Relaxed point defects in PrSrAl4 (F-43m)

Each is one defect in a periodic cell, named by the atoms that it adds and removes. Nearby atoms may have rearranged, and its site needn't be the most stable one. Unless it was free, the lattice is the bulk crystal's, which may come from another functional.

One interstitial H atom (Al8HPr2Sr2), relaxed in r2SCAN with the lattice free:
13
Lattice="-4.0934 -0.0343 4.0748 4.0934 -0.0343 4.0748 0 8.1866 -0.0683" pbc="T T T"
Al 1.013 5.066 1.028
Sr -2.053 6.114 2.052
Al -1.001 1.072 2.955
Al 1.006 7.091 3.049
Al 3.044 5.034 3.079
H -1.843 8.117 4.034
Pr 4.038 8.117 4.034
Pr -0.027 4.024 4.068
Al 1.006 0.957 5.087
Al 3.044 3.014 5.057
Al -1.001 6.976 5.181
Sr -2.053 1.934 6.083
Al 1.013 2.982 7.107
